Relaxed point defects in S3Sr4Sb2Mg2 (P-3m1)

Each is one defect in a periodic cell, named by the atoms that it adds and removes. Nearby atoms may have rearranged, and its site needn't be the most stable one. Unless it was free, the lattice is the bulk crystal's, which may come from another functional.

One interstitial Mg atom (Mg33S48Sb32Sr64, charge +2), relaxed in r2SCAN+rVV10:
177
Lattice="17.9253 0 0 8.9626 15.5237 0 0 0 18.0173" pbc="T T T"
S 0.001 0 0.001
S 4.475 0 0.001
S 8.963 0 0.001
S 13.451 -0.001 0
S 2.238 3.875 0.001
S 15.689 3.875 0
S 4.482 7.762 0.001
S 13.445 7.762 0.001
S 17.926 7.755 0.008
S 6.726 11.648 0
S 11.201 11.649 0.001
S 15.679 11.646 0.008
S 20.173 11.646 0.008
Sr 8.963 2.578 1.638
Sr 6.714 6.472 1.638
Sr 11.211 6.472 1.638
Sr 4.484 2.588 1.651
Sr 13.443 2.588 1.651
Sr 17.926 2.589 1.653
Sr 15.684 6.468 1.658
Sr 20.167 6.468 1.658
Sr 8.963 10.347 1.651
Sr 13.444 10.348 1.658
Sr 17.926 10.349 1.659
Sr 22.408 10.348 1.659
Sr 11.206 14.229 1.653
Sr 15.686 14.231 1.658
Sr 20.167 14.231 1.659
Sr 24.646 14.229 1.653
S 2.236 1.291 3.346
S 6.721 1.294 3.319
S 11.206 1.294 3.319
S 15.691 1.29 3.346
S 4.481 5.172 3.319
S 8.962 5.174 3.286
S 13.444 5.172 3.319
S 17.925 5.158 3.341
S 6.724 9.056 3.319
S 11.202 9.056 3.319
S 15.684 9.055 3.325
S 20.167 9.055 3.325
S 8.964 12.942 3.346
S 13.43 12.944 3.341
S 17.926 12.938 3.325
S 22.422 12.944 3.342
Sr 0 -0.001 4.93
Sr 6.754 3.899 4.935
Sr 11.169 3.898 4.935
Sr 8.962 7.721 4.935
Sr 4.498 0.006 4.957
Sr 8.963 0.002 4.964
Sr 13.428 0.006 4.959
Sr 2.253 3.891 4.957
Sr 15.669 3.89 4.958
Sr 4.483 7.759 4.964
Sr 13.44 7.759 4.962
Sr 17.924 7.765 4.967
Sr 6.721 11.623 4.958
Sr 11.205 11.624 4.957
Sr 15.688 11.64 4.967
Sr 20.164 11.641 4.968
Sb 4.565 2.636 7.018
Sb 13.358 2.638 7.019
Sb 8.965 10.247 7.019
Sb 17.923 2.535 7.148
Sb 8.961 2.592 7.057
Sb 6.727 6.464 7.056
Sb 11.198 6.463 7.056
Sb 15.687 6.464 7.061
Sb 20.161 6.463 7.061
Sb 17.927 10.35 7.057
Sb 13.442 10.354 7.061
Sb 22.41 10.355 7.061
Sb 15.679 14.229 7.061
Sb 20.174 14.23 7.061
Sb 11.16 14.256 7.146
Sb 24.694 14.254 7.144
Mg 6.749 1.283 8.043
Mg 11.174 1.284 8.045
Mg 2.405 1.39 7.974
Mg 15.516 1.387 7.974
Mg 4.486 5.204 8.043
Mg 8.962 5.174 8.047
Mg 13.438 5.205 8.045
Mg 6.7 9.035 8.044
Mg 11.228 9.033 8.044
Mg 15.694 9.061 8.042
Mg 20.159 9.06 8.042
Mg 8.966 12.742 7.972
Mg 17.927 12.929 8.042
Mg 17.924 5.212 8.066
Mg 13.477 12.917 8.065
Mg 22.377 12.918 8.065
Mg 0.001 -0.001 8.992
Mg 4.514 2.607 9.954
Mg 8.962 2.595 9.977
Mg 13.41 2.608 9.955
Mg 17.923 2.776 10.049
Mg 6.729 6.464 9.977
Mg 11.195 6.463 9.977
Mg 15.661 6.49 9.975
Mg 20.188 6.488 9.975
Mg 8.965 10.31 9.954
Mg 13.451 10.319 9.974
Mg 22.403 10.32 9.975
Mg 17.927 10.35 9.972
Mg 11.37 14.138 10.048
Mg 24.488 14.136 10.047
Mg 15.715 14.24 9.975
Mg 20.14 14.24 9.975
Sb 2.197 1.27 10.873
Sb 15.728 1.269 10.872
Sb 8.966 12.987 10.87
Sb 6.715 1.294 10.957
Sb 11.209 1.295 10.958
Sb 4.479 5.17 10.957
Sb 8.962 5.174 10.962
Sb 13.447 5.171 10.958
Sb 17.924 5.274 10.999
Sb 6.727 9.06 10.957
Sb 11.202 9.059 10.958
Sb 15.692 9.06 10.962
Sb 20.162 9.059 10.962
Sb 13.53 12.886 10.999
Sb 17.928 12.931 10.962
Sb 22.326 12.888 11
Sr 0.001 0.001 13.084
Sr 6.725 3.883 13.051
Sr 11.201 3.884 13.052
Sr 15.683 3.899 13.061
Sr 20.168 3.9 13.06
Sr 8.964 7.759 13.052
Sr 13.449 7.765 13.057
Sr 17.927 7.801 13.083
Sr 22.405 7.765 13.055
Sr 11.22 11.633 13.061
Sr 15.72 11.626 13.083
Sr 20.135 11.625 13.083
Sr 24.636 11.633 13.061
Sr 13.461 15.518 13.06
Sr 17.926 15.521 13.055
Sr 22.391 15.518 13.061
S 4.467 2.579 14.677
S 8.962 2.586 14.694
S 13.458 2.579 14.677
S 17.925 2.581 14.672
S 6.721 6.469 14.694
S 11.205 6.469 14.694
S 15.687 6.467 14.699
S 20.165 6.467 14.699
S 17.927 10.35 14.732
S 8.964 10.366 14.677
S 13.445 10.351 14.699
S 22.408 10.351 14.699
S 11.198 14.233 14.672
S 15.683 14.23 14.699
S 20.168 14.229 14.699
S 24.654 14.233 14.672
Sr 2.242 1.295 16.365
Sr 6.722 1.292 16.36
Sr 11.203 1.292 16.36
Sr 15.683 1.294 16.365
Sr 4.48 5.175 16.36
Sr 8.963 5.174 16.359
Sr 13.445 5.175 16.36
Sr 17.926 5.177 16.367
Sr 6.721 9.056 16.36
Sr 11.205 9.056 16.36
Sr 15.678 9.051 16.38
Sr 20.174 9.051 16.38
Sr 8.963 12.935 16.365
Sr 13.446 12.936 16.367
Sr 17.926 12.945 16.38
Sr 22.405 12.935 16.366
S 6.716 3.877 18.01
S 11.21 3.877 18.01
S 8.963 7.768 18.01

Sb in place of one S atom (Mg32S47Sb33Sr64, charge -1), relaxed in r2SCAN+rVV10:
176
Lattice="17.9253 0 0 8.9626 15.5237 0 0 0 18.0173" pbc="T T T"
Sr 4.549 2.625 1.606
Sr 8.974 2.588 1.649
Sr 13.432 2.589 1.649
Sr 17.857 2.626 1.606
Sr 6.729 6.477 1.649
Sr 15.678 6.478 1.649
Sr 8.957 10.338 1.649
Sr 13.448 10.338 1.649
Sr 11.202 14.152 1.605
Sr 11.203 6.468 1.653
Sr 20.166 6.458 1.652
Sr 17.924 10.348 1.654
Sr 22.407 10.349 1.654
Sr 15.676 14.234 1.652
Sr 20.165 14.231 1.654
Sr 24.654 14.235 1.651
Sb 2.24 1.293 3.321
S 6.795 1.293 3.31
S 11.203 1.293 3.318
S 15.611 1.294 3.31
S 4.518 5.237 3.31
S 8.969 5.177 3.317
S 13.437 5.178 3.317
S 17.889 5.238 3.31
S 11.202 9.048 3.317
S 6.721 9.055 3.318
S 15.684 9.055 3.318
S 20.166 9.063 3.318
S 8.925 12.873 3.31
S 13.479 12.873 3.31
S 17.932 12.932 3.318
S 22.399 12.933 3.318
Sr 13.436 -0.001 4.974
Sr 6.706 3.87 4.964
Sr 11.202 3.879 4.974
Sr 15.699 3.872 4.964
Sr 20.165 3.967 5.012
Sr 4.483 7.766 4.974
Sr 8.96 7.761 4.975
Sr 13.443 7.762 4.974
Sr 17.922 7.767 4.974
Sr 15.687 11.636 4.974
Sr 20.165 11.642 4.975
Sr 24.641 11.637 4.973
Sr 11.201 11.659 4.964
Sr 13.518 15.478 5.011
Sr 17.93 15.521 4.973
Sr 26.81 15.48 5.011
Sb 4.493 2.592 7.088
Sb 8.96 2.585 7.061
Sb 13.446 2.586 7.062
Sb 17.913 2.594 7.088
Sb 6.719 6.465 7.061
Sb 11.203 6.468 7.058
Sb 15.686 6.467 7.061
Sb 20.166 6.498 7.095
Sb 17.926 10.349 7.067
Sb 22.405 10.349 7.067
Sb 8.961 10.351 7.061
Sb 13.442 10.352 7.061
Sb 11.201 14.217 7.087
Sb 15.71 14.213 7.095
Sb 20.166 14.229 7.067
Sb 24.62 14.215 7.095
Mg 2.24 1.293 8.009
Mg 11.204 1.297 8.037
Mg 8.96 5.173 8.034
Mg 13.446 5.174 8.034
Mg 6.724 9.052 8.037
Mg 11.202 9.058 8.034
Mg 15.68 9.054 8.037
Mg 6.722 1.291 8.054
Mg 15.685 1.292 8.055
Mg 4.479 5.173 8.054
Mg 17.926 5.176 8.054
Mg 20.165 9.073 8.059
Mg 8.96 12.937 8.054
Mg 13.443 12.938 8.054
Mg 17.941 12.927 8.059
Mg 22.391 12.927 8.059
Mg 4.484 2.587 9.977
Mg 8.96 2.585 9.973
Mg 13.448 2.586 9.973
Mg 17.924 2.589 9.977
Mg 6.719 6.464 9.973
Mg 11.203 6.468 9.969
Mg 15.688 6.467 9.973
Mg 20.167 6.475 9.995
Mg 17.922 10.347 9.98
Mg 22.41 10.347 9.98
Mg 8.962 10.353 9.973
Mg 13.443 10.354 9.973
Mg 11.202 14.228 9.977
Mg 15.69 14.226 9.995
Mg 20.166 14.234 9.98
Mg 24.641 14.227 9.995
Sb 8.963 5.174 10.949
Sb 13.445 5.175 10.949
Sb 6.724 9.053 10.95
Sb 11.203 9.056 10.949
Sb 2.241 1.294 10.955
Sb 6.725 1.292 10.97
Sb 11.204 1.296 10.95
Sb 15.683 1.293 10.969
Sb 4.482 5.176 10.969
Sb 17.925 5.178 10.969
Sb 15.682 9.055 10.95
Sb 20.166 9.064 10.965
Sb 8.96 12.935 10.969
Sb 13.445 12.935 10.969
Sb 17.934 12.932 10.965
Sb 22.399 12.932 10.965
Sr 0.007 0.004 13.047
Sr 4.476 0.004 13.047
Sr 8.969 -0.001 13.036
Sr 13.441 -0.001 13.036
Sr 2.241 3.875 13.047
Sr 6.723 3.881 13.04
Sr 11.204 3.882 13.028
Sr 15.685 3.882 13.04
Sr 4.483 7.767 13.035
Sr 8.963 7.762 13.028
Sr 13.444 7.763 13.028
Sr 17.925 7.767 13.036
Sr 6.719 11.64 13.035
Sr 11.204 11.643 13.04
Sr 15.689 11.641 13.036
Sr 20.167 11.643 13.048
S 4.486 2.59 14.694
S 8.974 2.589 14.682
S 13.433 2.588 14.681
S 17.921 2.59 14.694
S 6.728 6.477 14.681
S 11.203 6.468 14.675
S 15.678 6.477 14.681
S 20.166 6.487 14.676
S 8.958 10.339 14.682
S 13.448 10.339 14.681
S 17.925 10.349 14.693
S 22.406 10.349 14.693
S 11.203 14.225 14.694
S 15.701 14.221 14.676
S 20.166 14.23 14.693
S 24.631 14.22 14.676
Sr 6.732 1.286 16.341
Sr 15.674 1.287 16.341
Sr 4.481 5.187 16.341
Sr 8.971 5.18 16.34
Sr 13.435 5.18 16.34
Sr 17.926 5.187 16.341
Sr 11.203 9.045 16.34
Sr 8.951 12.931 16.341
Sr 13.455 12.931 16.341
Sr 2.24 1.294 16.405
Sr 11.203 1.295 16.351
Sr 6.723 9.054 16.351
Sr 15.683 9.055 16.351
Sr 20.166 9.056 16.355
Sr 17.926 12.936 16.355
Sr 22.406 12.936 16.355
S 20.166 3.944 17.946
S 13.499 15.492 17.946
S 26.832 15.492 17.946
S 6.763 3.905 17.978
S 11.203 3.888 18
S 15.643 3.905 17.978
S 8.969 7.758 18.001
S 13.437 7.758 18
S 17.922 7.773 18.003
S 22.41 7.773 18.003
S 11.203 11.595 17.978
S 15.692 11.634 18.002
S 20.166 11.642 18.012
S 24.639 11.634 18.002
S 17.936 15.521 18.002
S 22.394 15.521 18.003
